Relaxed structures: amorphous Ge19Se54S27

A learned potential made each cell by melting and quenching, and DFT then relaxed it at 0 K.

A cell of the glass, with its volume free (19 Ge, 27 S and 54 Se atoms), relaxed in r2SCAN+rVV10:
100
Lattice="14.3707 0 0 0 14.3707 0 0 0 14.3707" pbc="T T T"
Se 3.274 0.74 0.164
Ge 10.28 1.382 0.371
Ge 5.462 11.278 0.625
Se 1.664 2.25 0.886
Se 13.869 5.348 0.856
Se 12.503 0.905 1.09
S 3.481 11.543 1.602
Se 0.453 10.09 1.687
Se 3.467 3.568 1.826
Ge 1.353 6.581 1.757
Se 7.791 4.875 1.943
Se 7.265 12.089 1.949
S 8.744 1.092 1.983
S 8.583 8.508 2.01
Ge 12.471 9.861 1.985
Se 11.14 11.849 2.272
S 11.038 3.843 2.823
Ge 8.93 3.081 3.001
Ge 12.241 1.976 3.182
Se 1.125 8.464 3.198
Ge 7.574 10.117 3.179
S 14.113 13.22 3.247
Se 2.539 5.132 3.26
Se 5.97 5.162 3.425
S 3.107 0.131 3.733
Ge 4.183 11.461 3.732
S 11.888 8.767 3.841
Se 0.054 2.64 3.872
Se 5.487 9.521 4.165
Ge 10.861 10.717 4.304
S 4.81 13.56 4.353
Ge 1.428 13.328 4.719
Se 11.151 0.713 4.888
S 8.774 10.482 5.022
S 8.303 2.86 5.117
S 13.739 5.89 5.081
Se 2.259 11.142 5.08
Ge 12.855 13.473 5.081
Se 8.812 6.796 5.252
Ge 7.356 4.908 5.352
Se 13.602 3.764 5.758
S 11.925 11.668 6.022
S 0.171 14.038 6.446
Se 2.925 2.722 6.755
Ge 0.69 6.53 6.75
Se 3.049 6.212 6.891
S 0.75 8.775 6.95
S 7.534 12.894 7.063
Se 3.278 0.498 7.256
Se 5.311 2.774 7.413
Se 6.322 4.884 7.496
Se 8.966 7.225 7.558
Se 4.708 9.387 7.693
S 4.368 11.574 7.813
Ge 2.637 8.262 8.096
Se 10.969 6.195 8.156
Se 9.029 14.05 8.165
Se 10.527 3.87 8.506
S 14.191 5.601 8.607
Ge 6.246 12.35 8.829
Se 7.599 1.382 8.939
S 12.882 8.976 8.923
Se 12.512 12.627 9.168
S 2.222 0.498 9.289
S 1.466 13.016 9.42
Se 10.56 11.361 9.59
Ge 14.233 7.449 9.886
Se 5.973 0.048 10.046
Se 12.135 0.379 10.052
S 1.994 8.103 10.23
Se 7.122 10.737 10.295
Se 11.396 9.402 10.586
Se 0.585 3.197 10.743
Se 11.164 3.455 10.676
Se 2.719 11.717 10.75
Se 7.716 6.953 11.128
Se 5.386 6.274 11.395
S 0.621 1.222 11.824
S 9.258 3.324 11.923
Se 13.218 6.862 11.916
S 8.557 14.063 11.884
Se 2.004 4.512 12.025
Se 14.048 10.789 11.988
S 13.062 0.662 12.088
Ge 7.511 12.087 12.235
Se 3.92 1.554 12.411
Se 5.942 2.688 12.733
Se 1.705 11.882 12.832
Ge 0.623 5.989 13.235
Se 5.452 12.788 13.21
Se 10.3 13.916 13.238
Se 5.382 4.934 13.256
Se 8.556 6.822 13.261
Se 9.087 10.691 13.329
S 12.516 11.009 13.494
Se 10.135 3.65 13.899
S 2.233 7.256 14.18
Se 5.533 9.038 14.219
Ge 7.876 8.88 14.27
Se 11.821 8.99 14.267

A cell of the glass, with its volume free (19 Ge, 27 S and 54 Se atoms), relaxed in r2SCAN+rVV10:
100
Lattice="14.2475 0 0 0 14.2475 0 0 0 14.2475" pbc="T T T"
Se 10.387 9.221 0.183
Ge 12.768 8.814 0.285
S 2.433 8.098 0.413
Se 5.128 13.064 0.414
Se 14.007 10.858 0.463
Se 1.615 3.788 0.612
S 14.028 0.472 0.706
Ge 1.864 1.371 0.676
Se 6.816 4.026 0.822
Ge 9.168 3.81 1.211
Ge 12.155 5.657 1.243
Se 4.205 11.095 1.321
Se 3.815 6.662 1.377
S 10.969 12.51 1.484
Se 9.859 6.013 1.723
S 12.808 3.61 1.926
Se 7.029 7.811 2.077
Se 13.272 7.501 2.198
Se 4.949 1.848 2.296
Se 12.814 11.489 2.364
Se 2.967 0.647 2.66
Se 7.2 11.309 2.908
S 9.424 2.632 3.095
Se 4.863 7.759 3.132
Se 4.398 3.866 3.485
Ge 11.446 3.336 3.707
S 10.232 9.055 3.713
Ge 8.009 9.225 3.724
Se 1.885 10.329 3.99
Se 8.164 13.062 4.098
Se 1.315 6.72 4.525
Se 6.301 4.459 4.629
Se 1.228 3.202 4.729
Se 0.381 13.754 4.755
Se 11.826 5.369 4.872
Se 3.579 11.613 4.989
Se 11.833 1.518 5.168
Se 6.412 13.864 5.436
Ge 14.133 1.589 5.807
Ge 1.514 8.725 5.757
Ge 10.647 9.799 5.784
Se 11.698 11.956 5.769
Se 9.798 5.828 5.944
Se 7.265 8.525 5.859
Ge 1.225 5.056 6.218
Ge 2.148 13.108 6.202
S 6.277 3.232 6.497
Se 8.241 2.251 6.602
Se 12.102 8.116 6.719
Se 3.418 0.756 6.842
S 10.071 13.116 6.8
Se 8.559 10.222 6.859
Se 3.448 8.827 7.136
Se 14.027 9.336 7.27
S 3.145 5.004 7.381
Ge 9.28 4.164 7.6
Se 13.556 5.222 7.608
Se 6.721 13.568 7.787
S 14.169 1.711 8.048
Se 0.854 12.309 8.076
S 10.943 14.149 8.324
S 7.661 5.425 8.508
Ge 3.055 6.927 8.536
Se 4.994 12.218 8.536
Ge 2.002 1.161 8.691
Se 6.211 10.208 9.048
Se 10.79 3.54 9.329
S 0.37 5.007 9.545
S 11.859 10.207 9.452
S 3.146 2.615 9.933
Se 11.194 5.802 9.948
S 4.838 6.936 9.911
Se 1.877 13.378 9.89
Se 1.154 7.009 10.003
S 10.578 13.181 10.108
Ge 8.872 6.231 10.212
S 2.611 9.858 10.336
S 12.193 11.965 10.448
S 8.142 1.765 10.503
Se 8.718 8.593 10.519
Ge 4.731 9.094 10.531
S 6.516 0.597 11.028
Se 11.03 8.833 10.984
Se 7.08 12.785 11.616
Se 13.861 2.19 11.762
Ge 2.001 2.468 11.841
Se 7.86 5.503 12.207
Ge 8.214 3.14 12.296
Se 2.192 10.91 12.256
S 5.502 9.197 12.619
Se 13.744 0.093 12.807
S 2.561 4.335 12.934
S 13.56 7.434 12.906
S 2.906 0.801 13.04
S 12.27 5.869 13.217
S 6.515 2.418 13.571
Se 10.203 2.779 13.597
Ge 3.646 9.732 13.725
Se 10.69 11.49 13.841
Se 7.332 12.687 13.95

A cell of the glass, with its volume free (19 Ge, 27 S and 54 Se atoms), relaxed in r2SCAN+rVV10:
100
Lattice="14.3874 0 0 0 14.3874 0 0 0 14.3874" pbc="T T T"
Se 7.446 12.84 0.174
Se 12.664 13.847 0.291
S 9.587 4.964 0.5
Se 7.947 8.707 0.521
Se 13.023 6.116 0.649
Se 10.766 6.781 0.806
S 11.101 12.585 1.132
Se 2.073 5.843 1.162
S 1.864 13.405 1.289
Ge 1.216 1.17 1.353
Ge 3.41 3.891 1.462
S 5.271 0.576 1.713
Se 13.267 1.271 1.774
S 4.756 11.35 1.926
S 6.973 13.875 2.049
Se 11.832 10.692 2.08
Se 7.029 3.232 2.44
Ge 3.812 13.349 2.379
Se 5.28 4.897 2.494
Se 8.857 4.575 2.624
S 7.778 9.398 2.632
S 2.489 2.318 2.792
Se 2.377 9.304 2.953
Ge 1.224 6.04 3.349
S 0.624 8.174 3.651
S 13.71 4.941 3.826
S 10.168 1.773 3.871
Se 8.867 8.057 3.943
Ge 11.321 11.405 4.291
Se 8.995 11.877 4.462
S 12.488 13.308 4.473
Se 4.009 8.713 4.553
Se 3.809 12.967 4.744
Se 7.112 6.763 4.947
Se 2.604 5.08 5.03
S 0.169 1.949 5.161
Se 1.543 13.057 5.25
Ge 10.915 0.235 5.338
Se 10.793 5.425 5.514
Ge 0.501 4.116 5.56
Ge 10.14 3.123 5.667
S 11.889 9.811 5.778
Se 14.008 10.321 6.187
Se 9.251 13.277 6.34
Ge 8.597 5.63 6.414
Ge 1.496 0.747 6.465
S 8.062 3.46 6.455
S 3.529 1.686 6.614
Se 3.034 9.486 6.555
Se 11.482 1.747 7.068
Se 14.373 7.174 7.165
Se 14.254 4.905 7.718
Se 2.257 7.708 7.817
Se 13.203 13.51 8.071
S 6.451 0.75 8.345
Se 13.96 11.29 8.337
S 3.58 12.823 8.272
Ge 4.239 0.583 8.431
Se 8.268 6.867 8.396
Se 6.995 11.149 8.384
Se 0.637 0.476 8.672
S 10.97 4.142 9.035
Se 3.557 3.928 9.207
Se 10.67 10.861 9.35
Ge 5.069 11.809 9.591
Se 9.339 2.789 9.66
Ge 10.019 6.025 9.779
S 11.754 7.444 9.799
Ge 8.589 11.67 10.064
Se 3.391 1.752 10.335
Se 4.315 9.707 10.374
Ge 6.871 0.282 10.492
Se 9.113 13.944 10.463
Se 0.534 8.778 10.607
Se 3.553 5.567 10.798
Se 12.918 2.025 10.883
Ge 10.739 9.083 10.926
S 5.453 13.149 11.336
Se 5.864 5.863 11.365
Se 8.451 8.653 11.547
Ge 2.285 10.108 11.545
Se 1.812 12.417 11.682
Se 13.818 12.392 11.655
Se 6.562 2.186 11.905
Ge 9.754 3.28 11.927
Se 14.202 0.417 11.995
Se 9.243 5.637 11.989
S 8.118 10.776 12.055
S 11.884 3.001 12.597
Ge 13.757 8.511 12.668
S 11.827 9.652 12.801
S 13.487 6.292 12.894
S 8.356 2.075 13.189
S 2.612 9.217 13.588
Se 1.342 2.47 13.722
Se 3.648 2.901 13.709
Se 5.759 5.834 13.713
Se 5.343 11.65 14.244
Se 5.752 8.139 14.259
Se 0.602 9.653 14.376

A cell of the glass, with its volume free (19 Ge, 27 S and 54 Se atoms), relaxed in r2SCAN+rVV10:
100
Lattice="14.4896 0 0 0 14.4896 0 0 0 14.4896" pbc="T T T"
Se 12.365 10.608 0.124
Se 9.791 1.74 0.276
Se 5.206 3.51 0.337
Se 2.989 0.36 0.512
Se 7.124 7.586 0.464
Se 3.861 8.44 0.514
Ge 10.946 14.157 0.566
Se 8.907 6.129 0.853
Se 14.357 8.015 0.897
Se 5.073 11.873 1.276
S 0.446 5.961 1.503
Se 10.844 9.446 1.507
Ge 3.726 6.308 1.565
Se 2.461 2.082 2.033
Se 1.361 11.388 1.974
Ge 3.119 12.995 2.028
Se 6.21 1.011 2.219
Ge 4.378 9.871 2.327
Ge 12.586 8.155 2.467
S 10.835 13.482 2.69
Se 5.669 5.642 2.756
Se 12.939 12.807 2.804
S 11.696 6.137 2.972
Se 1.941 6.071 3.122
Se 9.599 6.753 3.068
Ge 4.172 1.22 3.462
S 6.086 9.239 3.615
Se 2.448 10.21 3.696
Se 14.053 0.077 3.914
S 8.316 3.525 4.099
S 3.413 13.714 4.116
Ge 7.011 1.719 4.333
Se 5.258 7.349 4.393
Se 13.707 8.978 4.408
Se 13.794 3.922 4.627
Se 7.925 14.166 5.127
S 1.103 2.717 5.191
Se 4.947 2.318 5.398
S 10.993 1.789 5.866
S 13.424 13.993 5.949
Ge 9.445 3.409 6.029
Se 12.129 8.509 6.041
S 14.2 12.07 6.01
Se 13.936 5.577 6.257
Se 10.096 5.579 6.574
Se 11.052 10.581 6.688
Ge 9.279 0.647 6.778
S 3.164 8.621 6.839
Se 7.768 8.802 6.906
Se 0.746 2.063 7.248
Se 6.444 10.693 7.287
Se 2.909 6.51 7.435
Se 5.071 5.591 7.523
S 8.185 2.428 7.619
Ge 12.128 5.035 7.714
Se 9.704 9.387 8.132
Ge 0.409 11.887 8.14
S 9.931 13.557 8.192
Se 2.762 12.018 8.358
S 1.759 3.587 8.478
Se 14.187 9.718 8.691
Ge 3.456 9.78 8.756
Se 3.729 2.58 8.898
S 12.055 3.128 8.876
S 13.903 13.605 9.188
Se 6.271 0.234 9.312
S 5.59 10.261 9.264
S 2.946 0.599 9.371
S 5.912 6.413 9.414
S 12.563 6.436 9.393
Ge 8.504 14.061 9.841
Ge 12.532 4.516 10.592
Se 2.811 8.726 10.786
Se 11.579 11.22 10.845
S 4.946 5.508 10.943
Ge 0.639 9.651 10.862
S 9.563 1.095 11.079
Se 7.89 12.13 11.093
Ge 13.374 12.752 11.199
Se 5.995 3.584 11.379
Ge 6.075 13.639 11.449
Se 2.827 0.376 11.594
Se 0.128 4.254 11.744
Se 8.48 8.83 11.916
Se 3.912 12.81 11.902
S 13.897 8.205 11.99
Se 10.758 4.217 12.151
Se 10.538 7.786 12.233
Se 0.704 11.628 12.204
S 13.03 0.186 12.306
Ge 12.111 9.543 12.444
Ge 8.812 0.41 13.075
S 6.582 0.469 13.188
Se 7.005 4.143 13.414
Se 13.706 3.341 13.715
S 9.699 12.933 13.672
Se 11.997 4.886 14.046
S 7.903 9.402 13.959
Se 3.439 4.923 14.152
Se 13.294 14.095 14.446

A cell of the glass, with its volume free (19 Ge, 27 S and 54 Se atoms), relaxed in r2SCAN+rVV10:
100
Lattice="14.3678 0 0 0 14.3678 0 0 0 14.3678" pbc="T T T"
Se 8.058 1.531 0.286
Se 8.825 3.726 0.329
Se 4.162 2.982 0.429
S 11.888 12.413 0.367
Se 0.932 12.203 1.158
S 10.138 9.541 1.288
Se 3.132 11.336 1.343
Ge 5.993 1.834 1.423
Se 12.098 10.551 1.424
Se 1.194 0.11 1.566
Se 12.39 4.968 1.61
Se 7.562 6.569 1.761
S 5.363 14.101 1.939
Se 11.316 14.06 1.942
S 0.852 3.121 2.469
Ge 8.232 4.414 2.532
Se 1.516 5.196 2.618
Se 3.529 7.817 2.684
Se 13.741 6.26 2.962
Se 11.6 3.285 3.071
Se 7.123 13.489 3.093
Se 6.428 3.12 3.386
Se 3.637 11.547 3.636
Se 10.499 12.953 3.74
Ge 6.836 7.466 3.831
Se 7.31 9.781 3.753
S 0.382 9.46 3.974
Se 1.51 14.347 3.981
Se 9.965 4.493 4.209
Ge 2.632 9.482 4.178
Se 11.31 8.502 4.338
Se 4.678 6.659 4.365
Ge 1.235 2.278 4.501
Se 12.506 12.371 4.929
Ge 9.082 8.906 5.108
Se 6.504 0.102 5.213
Se 3.152 3.273 5.531
S 8.12 6.928 5.593
Ge 11.767 10.305 5.824
Ge 0.443 8.62 6.063
S 14.141 2.757 6.15
S 14.242 6.438 6.15
Se 2.759 8.934 6.495
Se 10.482 1.484 6.655
S 6.878 13.011 6.746
Se 9.611 10.451 6.798
Se 2.614 14.031 6.862
S 5.203 11.759 7.079
Ge 1.518 3.662 7.224
S 5.325 2.013 7.482
Se 13.354 9.806 7.511
S 6.148 10.006 7.488
S 10.059 13.92 7.597
Se 1.107 5.894 7.935
Se 0.966 12.764 7.968
Se 9.267 4.805 8.129
S 11.805 12.992 8.132
S 5.612 5.24 8.44
Ge 3.446 1.197 8.491
Ge 10.565 2.89 8.594
Se 6.885 1.741 9.031
S 2.03 2.767 9.201
Se 2.219 11.247 9.236
Se 12.733 3.593 9.282
Ge 7.323 4.089 9.276
Ge 6.836 10.091 9.648
S 7.619 7.986 9.656
Se 3.707 8.036 9.793
S 8.539 11.509 9.862
Ge 5.732 6.839 10.007
Se 11.873 12.954 10.347
Se 4.106 14.262 10.339
S 9.965 1.778 10.457
S 14.235 8.66 10.585
S 5.155 10.967 10.866
Se 13.469 0.149 11.017
Ge 12.106 2.128 11.059
S 11.372 6.383 11.234
S 7.728 4.728 11.408
Se 0.84 5.269 11.384
Se 4.768 1.756 11.602
Se 1.728 11.704 11.553
Ge 13.509 6.907 11.793
Se 5.803 5.604 12.046
Ge 9.066 11.029 11.977
Se 3.324 8.094 12.142
Ge 1.36 9.408 12.063
Se 11.239 10.081 12.063
S 6.872 13.533 12.405
S 5.68 11.914 12.647
Se 7.789 9.295 13.004
S 12.228 2.925 13.152
Se 0.048 2.434 13.319
Se 10.554 6.387 13.271
Se 8.899 12.989 13.28
S 0.974 4.421 13.407
Se 3.322 1.26 13.478
Ge 10.024 8.731 13.564
Se 13.242 7.613 14.042
Se 0.888 8.885 14.344

A cell of the glass, with its volume free (19 Ge, 27 S and 54 Se atoms), relaxed in r2SCAN+rVV10:
100
Lattice="14.2792 0 0 0 14.2792 0 0 0 14.2792" pbc="T T T"
Se 8.346 5.816 0.221
Se 10.117 0.817 0.264
Se 11.769 9.264 0.274
Se 10.784 5.55 0.355
Se 14.24 5.534 0.849
Se 3.352 11.952 0.915
S 6.704 13.606 1.102
Ge 1.687 2.354 1.181
S 7.489 11.73 1.264
S 3.84 1.711 1.377
Se 1.27 11.018 1.403
S 9.563 11.947 1.4
Se 3.814 8.041 1.586
Se 7.536 4.222 1.699
Se 11.72 1.303 1.885
Se 0.674 0.351 1.977
Ge 2.956 14.009 2.062
Se 10.743 8.471 2.153
Se 0.871 4.142 2.552
Se 4.227 6.027 2.739
Se 7.127 8.734 2.957
Se 10.821 2.922 3.343
Se 0.341 7.936 3.346
Ge 1.621 10.037 3.588
S 7.795 5.048 3.711
Se 12.68 11.219 3.727
Ge 6.228 6.7 3.804
Ge 12.523 8.855 3.767
S 8.39 0.153 4.032
S 3.815 13.469 4.048
S 3.556 9.606 4.307
Se 3.322 3.093 4.389
Ge 10.105 1.32 4.942
S 9.508 10.859 4.918
Ge 7.519 9.825 5.032
Se 0.281 11.323 5.115
S 11.815 14.13 5.223
Ge 3.396 0.913 5.367
Ge 8.327 12.689 5.438
S 11.396 7.956 5.505
S 6.328 11.694 5.5
S 13.445 3.332 5.715
S 5.728 7.026 5.949
S 2.793 4.051 6.33
Se 10.151 4.716 6.274
Se 1.335 0.579 6.462
Se 13.117 7.155 6.698
Se 7.542 8.067 6.656
Se 2.369 8.407 6.818
Se 5.214 0.73 6.908
Se 9.532 2.532 6.926
Ge 0.97 2.878 6.914
Ge 12.441 4.863 6.977
Ge 11.321 13.518 7.303
Se 8.936 13.642 7.551
Se 12.053 11.353 7.959
S 3.41 11.724 7.976
Se 3.96 9.607 8.079
Se 6.329 4.089 8.164
Se 1.438 7.044 8.559
Se 12.401 0.813 8.684
S 3.983 1.022 8.728
Se 8.363 10.305 8.858
S 9.682 6.723 8.996
S 0.715 3.537 9.059
Se 12.897 4.26 9.247
Se 1.57 12.097 9.165
S 5.815 5.918 9.277
Se 13.96 8.213 9.606
Ge 5.422 2.438 9.652
Ge 10.384 11.234 9.654
S 6.665 13.413 9.975
Ge 9.125 8.517 10.233
Se 7.401 1.193 10.262
Se 9.418 5.056 10.423
Ge 12.168 13.991 10.764
Ge 7.207 5.749 11.019
S 10.998 9.529 11.004
Se 9.945 13.184 10.967
Se 0.789 9.244 11.407
Se 13.407 12.034 11.357
Ge 2.483 12.385 11.369
Se 4.383 3.464 11.501
Se 3.708 10.361 11.678
Se 7.478 7.978 11.844
Ge 5.719 13.24 11.995
S 3.688 14.158 11.983
S 12.554 1.332 12.291
Se 3.115 6.479 12.486
Se 6.361 4.156 12.591
S 0.689 12.835 12.68
S 10.704 2.041 12.772
Se 5.698 11.039 12.792
Se 1.128 7.536 12.999
Se 11.424 7.048 13.101
S 1.399 2.942 13.318
Se 7.128 0.267 13.406
Se 13.695 3.883 13.547
Se 4.736 7.692 13.767
Se 10.333 11.21 13.791
